Relaxed structures from a DFT study of interstitial B in a stack of amorphous SiO2 between Ru(0001) electrodes with 1.1 more O per nm²

They can include metastable forms and reference structures, such as a clean host or a free molecule. Learned potentials proposed many of the starting structures, and made any amorphous part.

A periodic cell (BO74Ru75Si36), relaxed in r2SCAN:
186
Lattice="9.7515 0 0 0.3751 9.7442 0 0.5397 -0.2174 29.5115" pbc="T T T"
Ru 9.384 0.46 0
Ru 6.393 6.965 0
Ru 9.022 7.658 0.011
Ru 1.879 8.333 0.033
Ru 7.147 9.571 0.021
Ru 3.747 0.72 2.01
Ru 6.372 1.375 2.011
Ru 9.013 2.012 2.043
Ru 1.878 2.674 2
Ru 4.498 3.311 2.007
Ru 7.127 3.971 2.026
Ru 9.754 4.607 2.037
Ru 5.257 5.913 2.019
Ru 7.871 6.567 2.032
Ru 1.121 0.084 2.05
Ru 2.63 5.26 2.052
Ru 0.719 7.193 2.073
Ru 3.4 7.853 2.056
Ru 6.014 8.51 2.055
Ru 8.646 9.163 2.053
Ru 9.381 0.505 4.189
Ru 2.267 1.164 4.175
Ru 4.886 1.798 4.168
Ru 7.506 2.453 4.172
Ru 0.386 3.101 4.193
Ru 3.009 3.744 4.178
Ru 5.628 4.394 4.167
Ru 8.266 5.049 4.173
Ru 1.14 5.687 4.179
Ru 3.764 6.346 4.182
Ru 6.383 6.992 4.171
Ru 9.011 7.652 4.197
Ru 1.884 8.293 4.174
Ru 4.513 8.951 4.176
Ru 7.133 9.598 4.184
Ru 1.15 0.064 6.297
Ru 3.756 0.717 6.323
Ru 6.386 1.376 6.306
Ru 9.003 2.017 6.308
Ru 1.882 2.659 6.328
Ru 4.504 3.312 6.32
Ru 7.135 3.965 6.334
Ru 9.75 4.607 6.334
Ru 2.639 5.258 6.331
Ru 5.257 5.909 6.328
Ru 7.868 6.548 6.267
Ru 0.768 7.225 6.32
Ru 3.383 7.863 6.318
Ru 6.002 8.494 6.335
Ru 8.647 9.173 6.343
Ru 9.408 0.516 8.431
Ru 2.266 1.16 8.38
Ru 4.89 1.789 8.377
Ru 7.505 2.467 8.374
Ru 0.375 3.088 8.38
Ru 3.002 3.742 8.38
Ru 5.601 4.355 8.366
Ru 8.266 5.029 8.398
Ru 1.189 5.692 8.363
Ru 3.754 6.364 8.378
Ru 6.38 6.973 8.395
Ru 9.014 7.612 8.392
Ru 1.91 8.289 8.378
Ru 4.51 8.939 8.377
Ru 7.078 9.643 8.402
O 7.979 6.505 9.946
B 8.668 9.253 9.86
O 8.413 8.844 11.132
Si 8.277 7.22 11.375
O 9.698 6.697 11.945
O 7.026 6.882 12.325
O 5.563 9.014 12.664
O 2.73 0.624 12.9
O 4.441 6.579 13.048
O 1.98 5.636 13.233
Si 5.788 7.473 13.17
Si 0.856 6.812 13.272
O 1.62 8.227 13.417
Si 4.246 0.296 13.484
O 5.013 1.65 13.921
Si 3.454 5.638 13.935
O 4.19 4.202 14.072
Si 2.444 9.412 14.094
O 9.551 6.807 14.501
O 6.247 7.434 14.703
O 3.957 9.098 14.69
O 0.444 2.769 14.757
O 8.022 4.524 14.801
Si 4.448 2.834 14.898
O 1.241 0.411 15.266
O 3.109 6.217 15.414
O 3.024 2.343 15.45
Si 8.779 5.85 15.518
Si 9.078 3.56 15.602
Si 1.503 1.955 15.702
O 5.464 3.009 16.143
O 9.833 4.876 16.289
Si 6.37 7.314 16.292
O 7.822 6.641 16.529
O 8.532 2.565 16.782
O 5.191 6.409 16.948
Si 3.565 6.596 16.902
O 6.361 8.792 16.917
O 1.233 2.349 17.261
O 3.239 8.145 17.26
Si 5.675 2.764 17.736
O 2.765 5.742 18.04
O 6.373 1.339 18.079
Si 9.581 2.621 18.065
Si 6.271 9.571 18.323
O 4.213 2.856 18.428
O 6.612 3.892 18.38
O 4.375 -0.074 18.847
O 9.234 4.05 18.77
Si 3.478 8.702 18.766
O 2.193 9.555 19.161
O 9.623 1.539 19.269
Si 7.759 4.491 19.324
O 7.442 6.072 19.328
O 7.11 8.754 19.421
Si 2.883 6.027 19.657
O 3.767 7.405 19.726
Si 3.674 3.093 19.929
Si 1.229 1.031 20.027
O 2.284 2.273 20.143
O 3.491 4.668 20.249
Si 7.607 7.43 20.18
O 9.179 7.62 20.412
O 1.612 6.359 20.581
O 7.729 3.886 20.826
O 4.846 2.672 20.976
O 0.848 0.394 21.445
Si 10.106 6.827 21.464
O 6.855 7.202 21.601
O 9.428 5.492 22.083
Si 8.507 4.166 22.207
O 3.652 1.008 22.44
Si 4.694 2.245 22.517
O 9.4 2.894 22.696
O 10.289 7.887 22.676
Si 1.303 9.313 22.825
Si 6.732 7.87 23.065
O 7.779 9.137 23.105
O 6.029 1.646 23.19
O 5.247 8.477 23.222
O 7.355 4.375 23.31
O 2.73 8.725 23.28
O 4.142 3.472 23.425
Si 4.078 9.531 23.496
O 0.57 0.703 23.941
Si 6.964 0.646 24.048
Si 9.527 2.108 24.122
O 6.958 6.77 24.234
O 8.086 1.612 24.658
Si 7.052 5.202 24.655
O 3.794 0.538 24.926
Si 4.18 4.117 24.912
O 3.222 5.396 25.055
O 6.265 -0.159 25.249
O 10.126 3.132 25.226
O 5.679 4.605 25.274
O 8.21 4.947 25.739
O 3.618 2.986 25.965
Si 9.625 4.333 26.236
O 0.905 5.587 26.187
Si 3.795 1.425 26.264
Si 2.451 6.047 26.334
O 2.68 7.671 26.268
Si 6.306 9.524 26.815
O 5.241 1.283 27.071
O 2.686 0.602 27.157
O 5.006 8.546 27.184
Si 3.295 8.655 27.438
O 7.654 9.154 27.548
O 9.469 3.72 27.731
O 3.019 5.453 27.747
Ru 5.4 1.609 29.447
Ru 2.749 0.948 29.466
Ru 8.034 2.249 29.507
Ru 0.876 2.911 29.467
Ru 3.557 3.56 29.485
Ru 6.182 4.188 29.496
Ru 8.805 4.809 29.467
Ru 1.722 5.497 29.499
Ru 4.256 6.086 29.474
Ru 5.066 8.668 29.504

A periodic cell (BO74Ru75Si36), relaxed in r2SCAN:
186
Lattice="9.7515 0 0 0.3751 9.7442 0 0.5397 -0.2174 29.5115" pbc="T T T"
Ru 9.474 0.523 0.01
Ru 5.734 4.474 0.001
Ru 1.27 5.779 0.007
Ru 6.488 7.033 0.017
Ru 9.113 7.718 0.021
Ru 4.609 8.95 0.009
Ru 7.236 9.64 0.023
Ru 1.97 8.39 0.058
Ru 3.838 0.784 2.019
Ru 6.473 1.444 2.016
Ru 1.974 2.74 2.004
Ru 4.595 3.382 2.022
Ru 7.222 4.038 2.043
Ru 5.353 5.981 2.037
Ru 1.216 0.155 2.06
Ru 9.103 2.078 2.051
Ru 9.847 4.678 2.054
Ru 2.729 5.329 2.069
Ru 7.969 6.634 2.054
Ru 0.812 7.261 2.09
Ru 3.494 7.917 2.073
Ru 6.111 8.58 2.059
Ru 8.738 9.229 2.059
Ru 9.476 0.58 4.195
Ru 2.367 1.236 4.184
Ru 4.986 1.866 4.164
Ru 7.607 2.522 4.192
Ru 0.492 3.164 4.183
Ru 3.109 3.815 4.191
Ru 5.737 4.472 4.19
Ru 8.365 5.122 4.201
Ru 1.239 5.764 4.196
Ru 3.87 6.416 4.197
Ru 6.482 7.066 4.192
Ru 9.115 7.725 4.213
Ru 1.987 8.367 4.194
Ru 4.612 9.024 4.187
Ru 7.236 9.677 4.2
Ru 1.24 0.147 6.333
Ru 3.86 0.789 6.345
Ru 6.48 1.451 6.342
Ru 9.108 2.096 6.338
Ru 1.987 2.74 6.332
Ru 4.611 3.378 6.309
Ru 7.222 4.033 6.332
Ru 9.887 4.677 6.326
Ru 2.748 5.339 6.345
Ru 5.359 5.987 6.346
Ru 7.982 6.648 6.318
Ru 0.871 7.297 6.338
Ru 3.486 7.946 6.333
Ru 6.102 8.588 6.331
Ru 8.75 9.246 6.339
Ru 6.872 -0.007 8.382
Ru 9.489 0.623 8.388
Ru 2.384 1.239 8.395
Ru 4.959 1.859 8.392
Ru 0.518 3.157 8.388
Ru 3.121 3.841 8.398
Ru 5.696 4.49 8.445
Ru 8.461 5.158 8.361
Ru 1.291 5.772 8.382
Ru 3.872 6.416 8.393
Ru 6.521 7.1 8.396
Ru 9.089 7.726 8.403
Ru 2.001 8.385 8.393
Ru 4.588 9.037 8.391
Ru 7.635 2.513 8.468
B 7.248 4.125 9.827
O 7.804 7.467 10.103
O 7.9 4.828 10.801
Si 8.002 6.407 11.303
O 9.483 6.59 11.936
O 6.806 6.612 12.352
O 5.452 8.874 12.654
O 2.626 0.514 12.845
O 4.24 6.482 13.054
O 1.788 5.547 13.245
Si 0.669 6.734 13.239
Si 5.623 7.321 13.164
O 1.454 8.146 13.33
Si 4.13 0.172 13.459
O 4.893 1.531 13.907
Si 3.268 5.529 13.939
Si 2.303 9.309 14.025
O 4.005 4.087 14.063
O 9.398 6.766 14.498
O 3.804 8.977 14.646
O 10.119 2.711 14.746
O 6.093 7.31 14.695
O 7.93 4.446 14.781
Si 4.33 2.724 14.881
O 1.098 0.32 15.191
O 2.956 6.112 15.423
O 2.933 2.188 15.459
Si 8.656 5.783 15.511
Si 8.995 3.497 15.588
Si 1.396 1.844 15.676
O 5.362 2.943 16.113
O 9.729 4.823 16.276
Si 6.233 7.222 16.281
O 7.683 6.548 16.526
O 8.444 2.498 16.765
Si 3.43 6.516 16.898
O 6.234 8.713 16.878
O 5.056 6.324 16.951
O 1.133 2.229 17.239
O 3.123 8.073 17.247
Si 5.595 2.709 17.709
O 6.277 1.27 18.035
Si 9.494 2.535 18.049
O 2.636 5.675 18.048
Si 6.175 9.502 18.281
O 4.14 2.818 18.411
O 6.545 3.822 18.371
Si 3.389 8.634 18.748
O 4.283 -0.138 18.819
O 9.164 3.968 18.754
O 2.108 9.481 19.165
O 9.541 1.467 19.267
Si 7.697 4.423 19.316
O 7.406 6.009 19.327
O 7.03 8.683 19.366
Si 2.794 5.972 19.657
O 3.697 7.337 19.703
Si 3.601 3.042 19.914
Si 1.157 0.973 20.018
O 2.217 2.21 20.115
Si 7.541 7.385 20.16
O 3.396 4.612 20.251
O 9.104 7.614 20.422
O 1.535 6.333 20.582
O 7.679 3.838 20.828
O 4.783 2.633 20.956
O 0.795 0.363 21.451
Si 10.039 6.818 21.466
O 6.778 7.178 21.578
O 9.353 5.486 22.078
Si 8.468 4.137 22.201
O 3.592 1.019 22.47
Si 4.662 2.235 22.507
O 9.393 2.887 22.686
O 10.255 7.865 22.683
Si 1.268 9.293 22.835
Si 6.688 7.851 23.044
O 7.748 9.11 23.076
O 5.999 1.611 23.153
O 5.214 8.478 23.218
O 7.335 4.335 23.325
O 2.697 8.713 23.294
O 4.164 3.486 23.417
Si 4.044 9.526 23.507
O 0.546 0.693 23.946
Si 6.944 0.626 24.017
Si 9.508 2.102 24.114
O 6.926 6.749 24.209
O 8.057 1.607 24.622
Si 7.054 5.191 24.657
O 3.79 0.522 24.941
Si 4.197 4.12 24.909
O 3.258 5.413 25.056
O 6.27 -0.175 25.237
O 10.101 3.125 25.226
O 5.697 4.584 25.302
O 8.237 4.981 25.728
O 3.609 2.99 25.947
Si 9.641 4.343 26.236
O 0.949 5.576 26.195
Si 3.813 1.436 26.261
Si 2.492 6.055 26.342
O 2.723 7.681 26.281
Si 5.967 -0.182 26.811
O 5.272 1.319 27.044
O 2.725 0.617 27.18
O 5.055 8.576 27.209
Si 3.342 8.669 27.448
O 7.699 9.236 27.548
O 9.488 3.743 27.741
O 3.078 5.476 27.757
Ru 2.84 1.005 29.476
Ru 5.484 1.675 29.457
Ru 8.13 2.322 29.507
Ru 0.965 2.97 29.483
Ru 3.651 3.626 29.496
Ru 8.898 4.873 29.483
Ru 4.347 6.146 29.481
